Relaxed structures: YScSi

Films of YScSi were cut with (001) or (100) faces. Each has the bulk's composition, and bare surfaces. Indices refer to the conventional cell of the ordered crystal (I4/mmm). The in-plane lattice was held at the bulk's, and all atoms relaxed.

The (001) surface of YScSi (I4/mmm), 7.6 Å film, relaxed in r2SCAN:
6
Lattice="4.2241 0 0 0 4.2241 0 0 0 18.3988" pbc="T T F"
Y 2.112 2.112 6.544
Si 0 0 7.218
Sc 2.112 0 9.199
Sc 0 2.112 9.199
Si 0 0 11.181
Y 2.112 2.112 11.854

The (001) surface of YScSi (I4/mmm), 7.6 Å film, relaxed in PBEsol:
6
Lattice="4.1666 0 0 0 4.1666 0 0 0 18.3988" pbc="T T F"
Y 2.083 2.083 6.57
Si 0 0 7.237
Sc 2.083 0 9.199
Sc 0 2.083 9.199
Si 0 0 11.162
Y 2.083 2.083 11.828
